Relaxed structures from a DFT study of Be on B's site at the coherent twin boundary on (111) in BN (F-43m)

They can include metastable forms and reference structures, such as a clean host or a free molecule. Learned potentials proposed many of the starting structures, and made any amorphous part.

A guest at one site (B191BeN192, charge -1), relaxed in r2SCAN:
384
Lattice="7.6573 -4.4209 0 0 8.8419 0 0 0 33.382" pbc="T T T"
N 3.829 -2.211 1.538
N 6.381 -2.211 1.538
N 0.001 0 1.537
N 2.552 0 1.539
N 5.104 0 1.537
N 1.277 2.21 1.539
N 3.828 2.21 1.539
N 6.381 2.21 1.538
N 0 4.421 1.538
N 2.553 4.42 1.537
N 5.105 4.421 1.538
N 1.276 6.631 1.538
B 5.105 -2.948 2.067
B 1.277 -0.737 2.068
B 3.828 -0.737 2.068
B 6.38 -0.736 2.066
B 0.001 1.473 2.068
B 2.552 1.473 2.07
B 5.104 1.473 2.068
B 1.276 3.683 2.068
B 3.829 3.683 2.068
B 6.383 3.685 2.066
B 0 5.894 2.067
B 2.553 5.893 2.066
N 5.105 -2.948 3.619
N 1.277 -0.737 3.619
N 3.828 -0.737 3.619
N 6.378 -0.735 3.616
N 0 1.474 3.619
N 2.552 1.473 3.622
N 5.105 1.474 3.619
N 1.276 3.683 3.619
N 3.829 3.683 3.619
N 6.384 3.686 3.616
N 0 5.894 3.619
N 2.553 5.891 3.616
B 6.383 -3.683 4.148
B 5.103 -1.473 4.148
B 7.653 -1.471 4.147
B 6.379 0.738 4.148
B 5.109 2.95 4.147
B 1.276 5.155 4.148
B 3.829 5.155 4.148
B 0.002 7.369 4.148
B 2.553 7.363 4.147
B 1.277 0.737 4.155
B 3.828 0.737 4.155
B 2.552 2.946 4.155
N 6.383 -3.681 5.7
N 5.101 -1.474 5.7
N 7.646 -1.467 5.689
N 1.275 0.736 5.705
N 3.829 0.736 5.705
N 6.379 0.74 5.7
N 2.552 2.948 5.705
N 5.116 2.953 5.689
N 1.274 5.154 5.7
N 3.831 5.154 5.7
N 0.004 7.368 5.7
N 2.552 7.355 5.689
B 6.377 -2.206 6.226
B 0.006 0.003 6.23
B 2.552 -0.014 6.243
B 5.099 0.003 6.23
B 7.651 0.001 6.226
B 1.264 2.217 6.243
B 3.841 2.217 6.243
B 6.385 2.215 6.226
B 2.552 4.414 6.23
B 5.111 4.422 6.226
B 1.278 6.625 6.226
B 3.827 6.625 6.226
N 6.365 -2.206 7.785
N 2.552 -0.081 7.76
N 0.005 0.002 7.784
N 5.1 0.002 7.784
N 7.645 0.011 7.785
N 6.398 2.215 7.785
N 1.207 2.25 7.76
N 3.898 2.25 7.76
N 2.552 4.415 7.784
N 5.118 4.432 7.785
N 1.273 6.614 7.785
N 3.832 6.614 7.785
B 5.105 -2.948 8.306
B 1.294 -0.743 8.3
B 3.811 -0.743 8.3
B 6.372 -0.732 8.306
B 0.003 1.492 8.3
Be 2.552 1.473 8.319
B 5.102 1.492 8.3
B 1.262 3.672 8.3
B 3.843 3.672 8.3
B 6.39 3.689 8.306
B 0 5.894 8.306
B 2.552 5.884 8.306
N 5.105 -2.948 9.891
N 1.278 -0.737 9.892
N 3.827 -0.737 9.892
N 6.38 -0.737 9.89
N 0.001 1.475 9.892
N 5.104 1.475 9.892
N 1.275 3.682 9.892
N 3.83 3.682 9.892
N 6.382 3.684 9.89
N 0 5.894 9.891
N 2.552 5.893 9.89
N 2.552 1.473 9.98
B 3.828 -2.207 10.407
B 6.385 -2.212 10.407
B 0.004 0.002 10.403
B 2.552 0.016 10.42
B 5.101 0.002 10.403
B 1.291 2.202 10.42
B 3.814 2.202 10.42
B 6.378 2.209 10.407
B 0.003 4.418 10.407
B 2.552 4.416 10.403
B 5.102 4.418 10.407
B 1.277 6.635 10.407
N 6.38 -2.21 11.983
N 0.001 0 11.982
N 2.552 -0.009 12
N 5.104 0 11.982
N 7.656 0 11.983
N 1.269 2.214 12
N 3.836 2.214 12
N 6.382 2.211 11.983
N 2.552 4.42 11.982
N 5.106 4.421 11.983
N 1.277 6.63 11.983
N 3.828 6.63 11.983
B 6.382 -3.684 12.494
B 2.552 -1.474 12.5
B 5.104 -1.473 12.494
B 1.277 0.737 12.501
B 3.828 0.737 12.501
B 6.38 0.737 12.494
B 0 2.947 12.5
B 2.552 2.946 12.501
B 5.105 2.947 12.5
B 1.276 5.157 12.494
B 3.829 5.157 12.494
B 0.001 7.368 12.494
N 6.381 -3.684 14.071
N 5.104 -1.474 14.071
N 7.655 -1.472 14.075
N 1.275 0.736 14.076
N 3.83 0.736 14.076
N 6.381 0.737 14.071
N 2.552 2.948 14.076
N 5.108 2.949 14.075
N 1.276 5.157 14.071
N 3.829 5.157 14.071
N 0.001 7.368 14.071
N 2.552 7.365 14.075
B 5.105 -2.948 14.583
B 1.276 -0.738 14.586
B 3.829 -0.738 14.586
B 6.38 -0.737 14.585
B -0.001 1.474 14.586
B 2.552 1.473 14.586
B 5.105 1.474 14.586
B 1.276 3.684 14.586
B 3.829 3.684 14.586
B 6.382 3.684 14.585
B 0 5.894 14.583
B 2.552 5.893 14.585
N 5.105 -2.948 16.157
N 1.276 -0.738 16.159
N 3.829 -0.738 16.159
N 6.38 -0.737 16.159
N -0.001 1.474 16.159
N 2.552 1.473 16.16
N 5.105 1.474 16.159
N 1.276 3.684 16.159
N 3.829 3.684 16.159
N 6.382 3.684 16.159
N 0 5.894 16.157
N 2.552 5.893 16.159
B 3.829 -2.211 16.672
B 6.381 -2.211 16.672
B 0 0 16.673
B 2.552 -0.001 16.673
B 5.105 0 16.673
B 1.276 2.21 16.673
B 3.829 2.21 16.673
B 6.381 2.21 16.672
B 0 4.421 16.672
B 2.552 4.42 16.673
B 5.105 4.421 16.672
B 1.276 6.631 16.672
N 3.829 -2.211 18.243
N 6.381 -2.211 18.243
N 0 0 18.244
N 2.552 0 18.244
N 5.105 0 18.244
N 1.276 2.21 18.244
N 3.829 2.21 18.244
N 6.381 2.21 18.243
N 0 4.421 18.243
N 2.552 4.421 18.244
N 5.105 4.421 18.243
N 1.276 6.631 18.243
B 6.381 -3.684 18.759
B 2.552 -1.474 18.759
B 5.105 -1.474 18.759
B 1.276 0.737 18.759
B 3.829 0.737 18.759
B 6.381 0.737 18.759
B 0 2.947 18.759
B 2.552 2.947 18.759
B 5.105 2.947 18.759
B 1.276 5.157 18.759
B 3.829 5.157 18.759
B 0 7.368 18.759
N 6.381 -3.684 20.328
N 2.552 -1.474 20.328
N 5.105 -1.474 20.328
N 1.276 0.737 20.328
N 3.829 0.737 20.328
N 6.381 0.737 20.328
N 0 2.947 20.328
N 2.552 2.947 20.328
N 5.105 2.947 20.328
N 1.276 5.157 20.328
N 3.829 5.157 20.328
N 0 7.368 20.328
B 5.105 -2.948 20.845
B 1.276 -0.737 20.845
B 3.829 -0.737 20.845
B 6.381 -0.737 20.845
B 0 1.473 20.845
B 2.552 1.473 20.845
B 5.105 1.473 20.845
B 1.276 3.684 20.845
B 3.829 3.684 20.845
B 6.381 3.684 20.845
B 0 5.894 20.845
B 2.552 5.894 20.845
N 5.105 -2.948 22.411
N 1.276 -0.737 22.411
N 3.829 -0.737 22.411
N 6.381 -0.737 22.411
N 0 1.473 22.411
N 2.552 1.473 22.411
N 5.105 1.473 22.411
N 1.276 3.684 22.411
N 3.829 3.684 22.411
N 6.381 3.684 22.411
N 0 5.894 22.411
N 2.552 5.894 22.411
B 3.829 -2.211 22.93
B 6.381 -2.211 22.93
B 0 0 22.93
B 2.552 0 22.93
B 5.105 0 22.93
B 1.276 2.21 22.93
B 3.829 2.21 22.93
B 6.381 2.21 22.93
B 0 4.421 22.93
B 2.552 4.421 22.93
B 5.105 4.421 22.93
B 1.276 6.631 22.93
N 3.829 -2.211 24.494
N 6.381 -2.211 24.494
N 0 0 24.494
N 2.552 0 24.494
N 5.105 0 24.494
N 1.276 2.21 24.494
N 3.829 2.21 24.494
N 6.381 2.21 24.494
N 0 4.421 24.494
N 2.552 4.421 24.494
N 5.105 4.421 24.494
N 1.276 6.631 24.494
B 6.381 -3.684 25.019
B 2.552 -1.474 25.019
B 5.105 -1.474 25.019
B 1.276 0.737 25.019
B 3.829 0.737 25.019
B 6.381 0.737 25.019
B 0 2.947 25.019
B 2.552 2.947 25.019
B 5.105 2.947 25.019
B 1.276 5.157 25.019
B 3.829 5.157 25.019
B 0 7.368 25.019
N 6.381 -3.684 26.593
N 2.552 -1.474 26.593
N 5.105 -1.474 26.593
N 1.276 0.737 26.593
N 3.829 0.737 26.593
N 6.381 0.737 26.593
N 0 2.947 26.593
N 2.552 2.947 26.593
N 5.105 2.947 26.593
N 1.276 5.157 26.593
N 3.829 5.157 26.593
N 0 7.368 26.593
B 3.829 -2.211 27.118
B 6.381 -2.211 27.118
B 0 0 27.118
B 2.552 0 27.118
B 5.105 0 27.118
B 1.276 2.21 27.118
B 3.829 2.21 27.118
B 6.381 2.21 27.118
B 0 4.421 27.118
B 2.552 4.421 27.118
B 5.105 4.421 27.118
B 1.276 6.631 27.118
N 3.829 -2.211 28.677
N 6.381 -2.211 28.677
N 0 0 28.677
N 2.552 0 28.677
N 5.105 0 28.677
N 1.276 2.21 28.677
N 3.829 2.21 28.677
N 6.381 2.21 28.677
N 0 4.421 28.677
N 2.552 4.421 28.677
N 5.105 4.421 28.677
N 1.276 6.631 28.677
B 5.105 -2.948 29.201
B 1.276 -0.737 29.201
B 3.829 -0.737 29.201
B 6.381 -0.737 29.201
B 0 1.473 29.201
B 2.552 1.473 29.201
B 5.105 1.473 29.201
B 1.276 3.684 29.201
B 3.829 3.684 29.201
B 6.381 3.684 29.201
B 0 5.894 29.201
B 2.552 5.894 29.201
N 5.105 -2.948 30.759
N 1.276 -0.737 30.759
N 3.829 -0.737 30.759
N 6.381 -0.737 30.759
N 0 1.473 30.759
N 2.552 1.473 30.758
N 5.105 1.473 30.759
N 1.276 3.684 30.759
N 3.829 3.684 30.759
N 6.381 3.684 30.759
N 0 5.894 30.759
N 2.552 5.894 30.759
B 6.381 -3.684 31.285
B 2.552 -1.474 31.285
B 5.105 -1.474 31.285
B 1.276 0.737 31.285
B 3.829 0.737 31.285
B 6.381 0.737 31.285
B 0 2.947 31.285
B 2.552 2.947 31.285
B 5.105 2.947 31.285
B 1.276 5.157 31.285
B 3.829 5.157 31.285
B 0 7.368 31.285
N 6.381 -3.684 32.84
N 2.553 -1.474 32.84
N 5.105 -1.474 32.84
N 1.276 0.737 32.84
N 3.829 0.737 32.84
N 6.381 0.737 32.84
N 0 2.947 32.84
N 2.553 2.947 32.84
N 5.105 2.947 32.84
N 1.276 5.157 32.84
N 3.829 5.157 32.84
N 0 7.368 32.84
B 3.829 -2.211 33.367
B 6.381 -2.211 33.367
B 0 0 33.367
B 2.552 0 33.368
B 5.105 0 33.367
B 1.276 2.21 33.368
B 3.829 2.21 33.368
B 6.381 2.21 33.367
B 0 4.421 33.367
B 2.553 4.42 33.367
B 5.105 4.421 33.367
B 1.276 6.631 33.367

A guest at one site (B191BeN192, charge -1), relaxed in r2SCAN:
384
Lattice="7.6573 -4.4209 0 0 8.8419 0 0 0 33.382" pbc="T T T"
N 3.829 -2.211 1.542
N 6.381 -2.211 1.542
N 0 0 1.543
N 2.552 0 1.542
N 5.105 0 1.542
N 1.276 2.21 1.542
N 3.829 2.21 1.542
N 6.381 2.211 1.542
N 0 4.421 1.542
N 2.552 4.421 1.542
N 5.105 4.421 1.542
N 1.276 6.632 1.542
B 5.105 -2.948 2.07
B 1.276 -0.737 2.071
B 3.828 -0.737 2.07
B 6.381 -0.737 2.07
B 0 1.473 2.071
B 2.552 1.473 2.07
B 5.105 1.474 2.07
B 1.276 3.684 2.07
B 3.829 3.684 2.07
B 6.381 3.684 2.071
B 0 5.895 2.07
B 2.552 5.895 2.07
N 5.105 -2.947 3.623
N 1.276 -0.737 3.624
N 3.828 -0.737 3.622
N 6.381 -0.737 3.622
N 0 1.473 3.624
N 2.552 1.474 3.623
N 5.105 1.474 3.622
N 1.276 3.684 3.622
N 3.829 3.684 3.622
N 6.381 3.684 3.624
N 0 5.895 3.623
N 2.552 5.895 3.622
B 6.382 -3.684 4.155
B 2.552 -1.474 4.152
B 5.104 -1.474 4.151
B 1.276 0.736 4.155
B 3.829 0.737 4.151
B 6.381 0.736 4.151
B 0 2.947 4.152
B 2.553 2.947 4.151
B 5.105 2.947 4.152
B 1.276 5.157 4.151
B 3.828 5.158 4.151
B 0 7.369 4.155
N 6.381 -3.684 5.706
N 2.552 -1.474 5.703
N 5.103 -1.473 5.702
N 1.276 0.737 5.706
N 3.83 0.738 5.702
N 6.381 0.735 5.702
N 0 2.947 5.703
N 2.554 2.948 5.702
N 5.105 2.947 5.703
N 1.276 5.156 5.702
N 3.827 5.159 5.702
N 0 7.368 5.706
B 3.828 -2.21 6.232
B 6.38 -2.21 6.234
B 0 0 6.247
B 2.554 0.001 6.234
B 5.105 0 6.231
B 1.278 2.211 6.234
B 3.829 2.211 6.232
B 6.381 2.209 6.234
B 0 4.42 6.232
B 2.552 4.421 6.231
B 5.104 4.422 6.234
B 1.276 6.63 6.234
N 3.828 -2.21 7.784
N 6.376 -2.206 7.779
N 0 0 7.796
N 2.559 0.001 7.779
N 5.105 0 7.782
N 1.281 2.215 7.779
N 3.829 2.211 7.784
N 6.379 2.204 7.779
N 0 4.42 7.784
N 2.552 4.421 7.782
N 5.098 4.422 7.779
N 1.278 6.625 7.779
B 5.107 -2.948 8.316
B 1.29 -0.745 8.331
B 3.832 -0.737 8.317
B 6.379 -0.734 8.317
B 0 1.489 8.331
B 2.55 1.472 8.316
B 5.103 1.471 8.317
B 1.278 3.687 8.317
B 3.826 3.684 8.317
B 6.368 3.676 8.331
B 0 5.897 8.316
B 2.554 5.892 8.317
N 5.11 -2.95 9.883
N 1.352 -0.781 9.857
N 3.847 -0.741 9.887
N 6.376 -0.719 9.887
N 2.547 1.471 9.883
N 5.092 1.46 9.887
N 0 1.561 9.857
N 6.306 3.64 9.857
N 1.282 3.702 9.887
N 3.811 3.68 9.887
N 0 5.9 9.883
N 2.565 5.881 9.887
B 3.838 -2.216 10.406
B 6.398 -2.204 10.399
Be 0 0 10.405
B 2.55 -0.018 10.399
B 5.105 0 10.408
B 1.26 2.217 10.399
B 3.819 2.205 10.406
B 6.367 2.222 10.399
B 0 4.432 10.406
B 2.552 4.421 10.408
B 5.108 4.403 10.399
B 1.29 6.642 10.399
N 3.832 -2.213 11.976
N 6.384 -2.209 11.978
N 2.552 -0.003 11.978
N 5.105 0 11.979
N 1.273 2.212 11.978
N 3.825 2.208 11.976
N 6.378 2.212 11.978
N 0 4.425 11.976
N 2.552 4.421 11.979
N 5.105 4.418 11.978
N 1.279 6.633 11.978
N 0 0 12.061
B 6.396 -3.693 12.501
B 2.551 -1.473 12.489
B 5.11 -1.476 12.49
B 1.261 0.728 12.501
B 3.824 0.734 12.49
B 6.381 0.742 12.49
B 0 2.946 12.489
B 2.547 2.944 12.49
B 5.106 2.948 12.489
B 1.276 5.163 12.49
B 3.833 5.155 12.49
B 0 7.386 12.501
N 6.374 -3.68 14.083
N 2.553 -1.474 14.068
N 5.105 -1.474 14.067
N 1.283 0.741 14.083
N 3.829 0.737 14.067
N 6.381 0.737 14.067
N 0 2.948 14.068
N 2.552 2.947 14.067
N 5.104 2.947 14.068
N 1.276 5.158 14.067
N 3.829 5.158 14.067
N 0 7.36 14.083
B 5.105 -2.947 14.584
B 1.276 -0.737 14.584
B 3.829 -0.737 14.579
B 6.381 -0.737 14.579
B 0 1.473 14.584
B 2.552 1.473 14.584
B 5.105 1.474 14.579
B 1.276 3.684 14.579
B 3.829 3.684 14.579
B 6.382 3.684 14.584
B 0 5.895 14.584
B 2.552 5.895 14.579
N 5.102 -2.946 16.16
N 1.277 -0.737 16.16
N 3.829 -0.737 16.156
N 6.381 -0.737 16.156
N 0 1.475 16.16
N 2.555 1.475 16.16
N 5.105 1.473 16.156
N 1.276 3.684 16.156
N 3.829 3.684 16.156
N 6.38 3.683 16.16
N 0 5.892 16.16
N 2.552 5.894 16.156
B 3.828 -2.21 16.669
B 6.38 -2.21 16.67
B 0 0 16.67
B 2.553 0 16.67
B 5.105 0 16.668
B 1.277 2.211 16.67
B 3.829 2.211 16.669
B 6.381 2.21 16.67
B 0 4.42 16.669
B 2.552 4.421 16.668
B 5.104 4.421 16.67
B 1.276 6.631 16.67
N 3.828 -2.21 18.243
N 6.381 -2.21 18.244
N 0 0 18.244
N 2.553 0 18.244
N 5.105 0 18.242
N 1.277 2.211 18.244
N 3.829 2.211 18.243
N 6.381 2.21 18.244
N 0 4.42 18.243
N 2.552 4.421 18.242
N 5.104 4.421 18.244
N 1.276 6.631 18.244
B 6.381 -3.684 18.757
B 2.552 -1.474 18.757
B 5.105 -1.474 18.757
B 1.276 0.737 18.757
B 3.829 0.737 18.757
B 6.381 0.736 18.757
B 0 2.947 18.757
B 2.553 2.947 18.757
B 5.105 2.947 18.757
B 1.276 5.157 18.757
B 3.828 5.158 18.757
B 0 7.368 18.757
N 6.381 -3.684 20.328
N 2.552 -1.474 20.328
N 5.105 -1.474 20.328
N 1.276 0.737 20.328
N 3.829 0.737 20.328
N 6.381 0.737 20.328
N 0 2.947 20.328
N 2.553 2.947 20.328
N 5.105 2.947 20.328
N 1.276 5.157 20.328
N 3.828 5.158 20.328
N 0 7.368 20.328
B 5.105 -2.947 20.843
B 1.276 -0.737 20.844
B 3.829 -0.737 20.844
B 6.381 -0.737 20.844
B 0 1.474 20.844
B 2.553 1.474 20.843
B 5.105 1.474 20.844
B 1.276 3.684 20.844
B 3.829 3.684 20.844
B 6.381 3.684 20.844
B 0 5.894 20.843
B 2.552 5.894 20.844
N 5.105 -2.947 22.412
N 1.276 -0.737 22.412
N 3.829 -0.737 22.412
N 6.381 -0.737 22.412
N 0 1.474 22.412
N 2.552 1.474 22.412
N 5.105 1.474 22.412
N 1.276 3.684 22.412
N 3.829 3.684 22.412
N 6.381 3.684 22.412
N 0 5.894 22.412
N 2.552 5.894 22.412
B 3.829 -2.211 22.929
B 6.381 -2.211 22.929
B 0 0 22.929
B 2.552 0 22.929
B 5.105 0 22.929
B 1.276 2.21 22.929
B 3.829 2.21 22.929
B 6.381 2.21 22.929
B 0 4.421 22.929
B 2.552 4.421 22.929
B 5.105 4.421 22.929
B 1.276 6.631 22.929
N 3.829 -2.211 24.495
N 6.381 -2.211 24.495
N 0 0 24.495
N 2.552 0 24.495
N 5.105 0 24.495
N 1.276 2.21 24.495
N 3.829 2.21 24.495
N 6.381 2.21 24.495
N 0 4.421 24.495
N 2.552 4.421 24.495
N 5.105 4.421 24.495
N 1.276 6.631 24.495
B 6.381 -3.684 25.019
B 2.552 -1.474 25.019
B 5.105 -1.474 25.019
B 1.276 0.737 25.019
B 3.829 0.737 25.019
B 6.381 0.737 25.019
B 0 2.947 25.019
B 2.552 2.947 25.019
B 5.105 2.947 25.019
B 1.276 5.158 25.019
B 3.829 5.158 25.019
B 0 7.368 25.019
N 6.381 -3.684 26.595
N 2.552 -1.474 26.595
N 5.105 -1.474 26.595
N 1.276 0.737 26.595
N 3.829 0.737 26.595
N 6.381 0.737 26.595
N 0 2.947 26.595
N 2.552 2.947 26.595
N 5.105 2.947 26.595
N 1.276 5.158 26.595
N 3.829 5.158 26.595
N 0 7.368 26.595
B 3.829 -2.211 27.119
B 6.381 -2.211 27.119
B 0 0 27.119
B 2.552 0 27.119
B 5.105 0 27.119
B 1.276 2.21 27.119
B 3.829 2.21 27.119
B 6.381 2.21 27.119
B 0 4.421 27.119
B 2.552 4.421 27.119
B 5.105 4.421 27.119
B 1.276 6.631 27.119
N 3.829 -2.211 28.68
N 6.381 -2.211 28.68
N 0 0 28.68
N 2.552 0 28.68
N 5.105 0 28.68
N 1.276 2.21 28.68
N 3.829 2.21 28.68
N 6.381 2.21 28.68
N 0 4.421 28.68
N 2.552 4.421 28.68
N 5.105 4.421 28.68
N 1.276 6.631 28.68
B 5.105 -2.947 29.202
B 1.276 -0.737 29.202
B 3.829 -0.737 29.202
B 6.381 -0.737 29.202
B 0 1.474 29.202
B 2.552 1.474 29.202
B 5.105 1.474 29.202
B 1.276 3.684 29.202
B 3.829 3.684 29.202
B 6.381 3.684 29.202
B 0 5.895 29.202
B 2.552 5.895 29.202
N 5.105 -2.947 30.762
N 1.276 -0.737 30.762
N 3.829 -0.737 30.762
N 6.381 -0.737 30.762
N 0 1.474 30.762
N 2.552 1.474 30.762
N 5.105 1.474 30.762
N 1.276 3.684 30.762
N 3.829 3.684 30.762
N 6.381 3.684 30.762
N 0 5.895 30.762
N 2.552 5.895 30.762
B 6.381 -3.684 31.286
B 2.552 -1.474 31.286
B 5.105 -1.474 31.286
B 1.276 0.737 31.286
B 3.829 0.737 31.286
B 6.381 0.737 31.286
B 0 2.947 31.286
B 2.552 2.947 31.286
B 5.105 2.947 31.286
B 1.276 5.158 31.286
B 3.829 5.158 31.286
B 0 7.368 31.286
N 6.381 -3.684 32.843
N 2.552 -1.474 32.843
N 5.105 -1.474 32.843
N 1.276 0.737 32.843
N 3.829 0.737 32.843
N 6.381 0.737 32.843
N 0 2.947 32.843
N 2.552 2.947 32.843
N 5.105 2.947 32.843
N 1.276 5.158 32.843
N 3.829 5.158 32.843
N 0 7.368 32.843
B 3.829 -2.211 33.369
B 6.381 -2.211 33.369
B 0 0 33.369
B 2.552 0 33.369
B 5.105 0 33.369
B 1.276 2.21 33.369
B 3.829 2.21 33.369
B 6.381 2.21 33.369
B 0 4.421 33.369
B 2.552 4.421 33.369
B 5.105 4.421 33.369
B 1.276 6.631 33.369
